Relaxed structures: R-3m B6O(01-12) on Cmcm Ca3VN3(100)

2 cells of B6O(01-12) on 1 of Ca3VN3(100), with [01-1-1] along [001]; the film is strained by −1.6% and −4.0% in the plane and +1.6% along its normal. The learned potential PET-MAD placed the film on the substrate, for up to three pairs of terminations. DFT then relaxed up to 6 Å on each side of the interface, with the rest of the substrate held and the rest of the film rigid, and the same atoms of each slab alone.

The interface (120 B, 36 Ca, 36 N, 20 O and 12 V atoms), relaxed in r2SCAN+rVV10:
224
Lattice="5.0464 0 0 0 10.3174 0 0 0 57.6" pbc="T T F"
Ca 3.779 1.052 6.812
Ca 1.253 9.262 6.816
N 1.248 1.168 7.098
N 3.774 9.152 7.104
V 1.262 2.07 8.63
V 3.784 8.243 8.631
N 1.251 3.869 8.721
Ca 3.778 4.103 8.729
Ca 1.256 6.209 8.719
N 3.774 6.444 8.715
N 1.257 1.303 10.274
N 3.781 9.006 10.278
Ca 3.783 1.162 10.436
Ca 1.259 9.144 10.438
Ca 1.256 3.953 11.083
Ca 3.779 6.368 11.082
N 3.777 3.891 11.229
N 1.251 6.432 11.227
Ca 1.262 1.119 12.854
N 3.785 1.311 12.854
V 3.785 3.124 12.854
V 1.262 7.194 12.854
N 1.262 9.007 12.854
Ca 3.785 9.199 12.854
N 3.785 3.875 14.497
N 1.262 6.442 14.497
Ca 1.262 3.966 14.669
Ca 3.785 6.351 14.669
Ca 3.785 1.192 15.286
Ca 1.262 9.125 15.286
N 1.262 1.284 15.458
N 3.785 9.034 15.458
V 1.262 2.035 17.102
N 1.262 3.848 17.102
Ca 3.785 4.04 17.102
Ca 1.262 6.277 17.102
N 3.785 6.47 17.102
V 3.785 8.282 17.102
N 1.262 1.284 18.745
N 3.785 9.034 18.745
Ca 3.785 1.192 18.917
Ca 1.262 9.125 18.917
Ca 1.262 3.966 19.534
Ca 3.785 6.351 19.534
N 3.785 3.875 19.706
N 1.262 6.442 19.706
Ca 1.262 1.119 21.349
N 3.785 1.311 21.349
V 3.785 3.124 21.349
V 1.262 7.194 21.349
N 1.262 9.007 21.349
Ca 3.785 9.199 21.349
N 3.785 3.875 22.993
N 1.262 6.442 22.993
Ca 1.262 3.966 23.165
Ca 3.785 6.351 23.165
Ca 3.785 1.192 23.782
Ca 1.262 9.125 23.782
N 1.262 1.284 23.954
N 3.785 9.034 23.954
V 1.262 2.035 25.597
N 1.262 3.848 25.597
Ca 3.785 4.04 25.597
Ca 1.262 6.277 25.597
N 3.785 6.47 25.597
V 3.785 8.282 25.597
N 1.31 1.293 27.17
N 3.764 9.007 27.255
Ca 3.804 1.191 27.485
Ca 1.238 9.314 27.524
Ca 1.283 3.658 28.023
Ca 3.799 6.33 28.135
N 3.804 3.808 28.232
N 1.26 6.222 28.86
N 4 1.313 29.868
V 3.873 3.04 29.87
N 1.194 9.182 29.872
Ca 3.679 9.383 29.918
V 1.306 7.471 30.172
Ca 1.431 4.539 30.962
Ca 0.795 0.922 31.385
N 4.213 3.949 31.43
Ca 4.026 6.326 31.6
N 1.696 6.874 31.869
B 3.753 3.619 32.832
B 3.666 8.673 32.912
B 2.163 7.698 33.07
B 2.228 2.757 33.164
B 2.297 9.448 33.182
O 4.389 0.946 33.373
B 2.289 4.354 33.368
O 4.475 6.109 33.696
B 3.756 2.129 33.83
B 3.751 10.099 33.896
B 3.78 4.938 34.046
B 3.752 7.283 33.985
B 1.246 8.655 34.306
B 1.271 3.545 34.442
B 4.676 3.514 34.408
B 4.655 8.713 34.402
B 2.202 2.143 34.814
B 2.202 7.297 34.831
B 2.212 10.072 34.803
B 2.233 4.904 34.952
O 1.524 0.94 35.298
O 1.58 6.111 35.388
B 3.735 2.621 35.591
B 3.723 7.858 35.633
B 3.734 9.59 35.623
B 3.741 4.343 35.676
B 2.228 8.697 35.841
B 2.245 3.496 35.917
B 0.887 0.944 36.647
B 0.884 6.108 36.671
B 4.433 0.072 36.909
B 4.434 1.811 36.893
B 4.44 5.221 36.915
B 4.426 6.98 36.897
O 1.592 3.517 37.239
O 1.562 8.685 37.172
B 0.912 2.317 37.689
B 0.915 4.732 37.688
B 0.912 7.476 37.689
B 0.915 9.891 37.688
B 3.517 0.944 38.129
B 3.517 6.103 38.129
B 1.863 0.945 38.164
B 1.863 6.104 38.164
B 4.466 2.315 38.602
B 4.467 4.734 38.606
B 4.466 7.473 38.602
B 4.467 9.893 38.606
O 3.806 3.524 39.09
O 3.806 8.683 39.09
B 0.949 0.067 39.391
B 0.952 1.821 39.395
B 0.949 5.226 39.391
B 0.952 6.98 39.395
B 4.508 0.946 39.64
B 4.508 6.104 39.64
B 3.153 3.524 40.417
B 3.153 8.683 40.417
B 1.664 2.648 40.665
B 1.663 4.399 40.663
B 1.664 7.807 40.665
B 1.663 9.557 40.663
O 3.853 0.945 40.965
O 3.853 6.104 40.965
B 3.195 2.153 41.453
B 3.192 4.896 41.453
B 3.195 7.312 41.453
B 3.192 10.055 41.453
B 0.75 3.524 41.893
B 4.142 3.525 41.928
B 0.75 8.682 41.893
B 4.142 8.683 41.928
B 1.7 2.155 42.37
B 1.699 4.894 42.367
B 1.7 7.313 42.37
B 1.699 10.053 42.367
O 1.039 0.945 42.854
O 1.039 6.104 42.854
B 3.228 2.647 43.156
B 3.232 4.4 43.159
B 3.228 7.805 43.156
B 3.232 9.559 43.159
B 1.741 3.525 43.405
B 1.741 8.684 43.405
B 0.386 0.945 44.181
B 0.386 6.104 44.181
B 3.943 0.069 44.429
B 3.942 1.819 44.427
B 3.943 5.228 44.429
B 3.942 6.978 44.427
O 1.086 3.524 44.729
O 1.086 8.683 44.729
B 0.424 2.317 45.217
B 0.428 4.732 45.217
B 0.424 7.476 45.217
B 0.428 9.891 45.217
B 1.375 0.945 45.692
B 3.029 0.944 45.657
B 1.375 6.104 45.692
B 3.029 6.103 45.657
B 3.978 2.315 46.131
B 3.979 4.734 46.135
B 3.978 7.473 46.131
B 3.979 9.893 46.135
O 3.305 3.524 46.611
O 3.305 8.683 46.611
B 0.464 0.065 46.921
B 0.465 1.827 46.922
B 0.464 5.224 46.921
B 0.465 6.986 46.922
B 4.02 0.946 47.152
B 4.02 6.105 47.152
B 2.648 3.525 47.944
B 2.648 8.684 47.944
B 1.165 2.66 48.19
B 1.165 4.391 48.188
B 1.165 7.818 48.19
B 1.165 9.55 48.188
O 3.35 0.946 48.457
O 3.35 6.105 48.457
B 2.688 2.131 48.954
B 2.685 4.921 48.95
B 2.688 7.29 48.954
B 2.685 10.08 48.95
B 0.23 3.527 49.418
B 0.23 8.685 49.418
B 3.655 3.527 49.457
B 3.655 8.686 49.457
B 1.105 2.086 49.9
B 1.106 4.965 49.899
B 1.105 7.245 49.9
B 1.106 10.124 49.899
O 0.423 0.947 50.283
O 0.423 6.105 50.283
B 2.623 2.717 50.563
B 2.622 4.337 50.558
B 2.623 7.876 50.563
B 2.622 9.495 50.558
B 1.255 3.528 50.834
B 1.255 8.687 50.834

The strained slab of R-3m B6O(01-12) alone (120 B and 20 O atoms), relaxed in r2SCAN+rVV10:
140
Lattice="5.0464 0 0 0 10.3174 0 0 0 32" pbc="T T F"
B 3.662 3.492 7.094
B 3.662 8.65 7.095
B 2.313 2.692 7.346
B 2.313 4.291 7.347
B 2.313 7.851 7.346
B 2.313 9.45 7.347
O 4.473 0.912 7.59
O 4.473 6.071 7.59
B 3.815 2.052 8.007
B 3.815 4.931 8.008
B 3.815 7.211 8.007
B 3.815 10.089 8.008
B 1.281 3.492 8.467
B 4.703 3.491 8.503
B 1.281 8.65 8.467
B 4.703 8.65 8.503
B 2.241 2.095 8.948
B 2.241 4.888 8.948
B 2.241 7.254 8.948
B 2.241 10.047 8.948
O 1.573 0.912 9.44
O 1.573 6.071 9.44
B 3.764 2.625 9.714
B 3.764 4.358 9.715
B 3.764 7.784 9.714
B 3.764 9.517 9.715
B 2.27 3.491 9.966
B 2.27 8.65 9.966
B 0.909 0.912 10.754
B 0.909 6.071 10.754
B 4.459 0.035 10.995
B 4.458 1.787 10.993
B 4.459 5.194 10.995
B 4.458 6.946 10.993
O 1.604 3.491 11.29
O 1.604 8.65 11.29
B 0.939 2.284 11.779
B 0.942 4.7 11.779
B 0.939 7.443 11.779
B 0.942 9.858 11.779
B 3.543 0.912 12.219
B 3.543 6.07 12.219
B 1.889 0.912 12.254
B 1.889 6.071 12.254
B 4.493 2.282 12.693
B 4.493 4.701 12.696
B 4.493 7.441 12.693
B 4.493 9.86 12.696
O 3.833 3.491 13.18
O 3.833 8.65 13.18
B 0.975 0.034 13.482
B 0.979 1.788 13.485
B 0.975 5.193 13.482
B 0.979 6.947 13.485
B 4.534 0.913 13.731
B 4.534 6.072 13.731
B 3.18 3.491 14.507
B 3.18 8.65 14.507
B 1.691 2.616 14.755
B 1.689 4.366 14.753
B 1.691 7.774 14.755
B 1.689 9.524 14.753
O 3.88 0.912 15.055
O 3.88 6.071 15.055
B 3.221 2.12 15.543
B 3.218 4.864 15.543
B 3.221 7.279 15.543
B 3.218 10.022 15.543
B 0.776 3.491 15.983
B 4.169 3.492 16.018
B 0.776 8.65 15.983
B 4.169 8.65 16.018
B 1.726 2.122 16.46
B 1.725 4.861 16.457
B 1.726 7.28 16.46
B 1.725 10.02 16.457
O 1.065 0.912 16.944
O 1.065 6.071 16.944
B 3.254 2.614 17.246
B 3.258 4.367 17.249
B 3.254 7.772 17.246
B 3.258 9.526 17.249
B 1.767 3.492 17.495
B 1.767 8.651 17.495
B 0.412 0.912 18.271
B 0.412 6.071 18.271
B 3.97 0.036 18.519
B 3.969 1.786 18.517
B 3.97 5.195 18.519
B 3.969 6.945 18.517
O 1.113 3.492 18.82
O 1.113 8.65 18.82
B 0.451 2.284 19.307
B 0.454 4.7 19.307
B 0.451 7.443 19.307
B 0.454 9.858 19.307
B 3.055 0.912 19.748
B 3.055 6.07 19.748
B 1.402 0.912 19.782
B 1.402 6.071 19.782
B 4.005 2.282 20.221
B 4.005 4.701 20.225
B 4.005 7.441 20.221
B 4.005 9.86 20.225
O 3.332 3.492 20.701
O 3.332 8.65 20.701
B 0.49 0.032 21.011
B 0.492 1.794 21.013
B 0.49 5.191 21.011
B 0.492 6.953 21.013
B 4.046 0.914 21.243
B 4.046 6.072 21.243
B 2.675 3.492 22.034
B 2.675 8.651 22.034
B 1.191 2.627 22.281
B 1.192 4.358 22.278
B 1.191 7.785 22.281
B 1.192 9.517 22.278
O 3.377 0.913 22.548
O 3.377 6.072 22.548
B 2.714 2.098 23.044
B 2.711 4.888 23.04
B 2.714 7.257 23.044
B 2.711 10.047 23.04
B 0.257 3.494 23.508
B 3.681 3.495 23.547
B 0.257 8.652 23.508
B 3.681 8.653 23.547
B 1.131 2.053 23.99
B 1.133 4.933 23.989
B 1.131 7.212 23.99
B 1.133 10.091 23.989
O 0.449 0.914 24.373
O 0.449 6.073 24.373
B 2.648 4.304 24.648
B 2.648 9.463 24.648
B 2.649 2.685 24.653
B 2.649 7.843 24.653
B 1.282 3.495 24.924
B 1.282 8.654 24.924
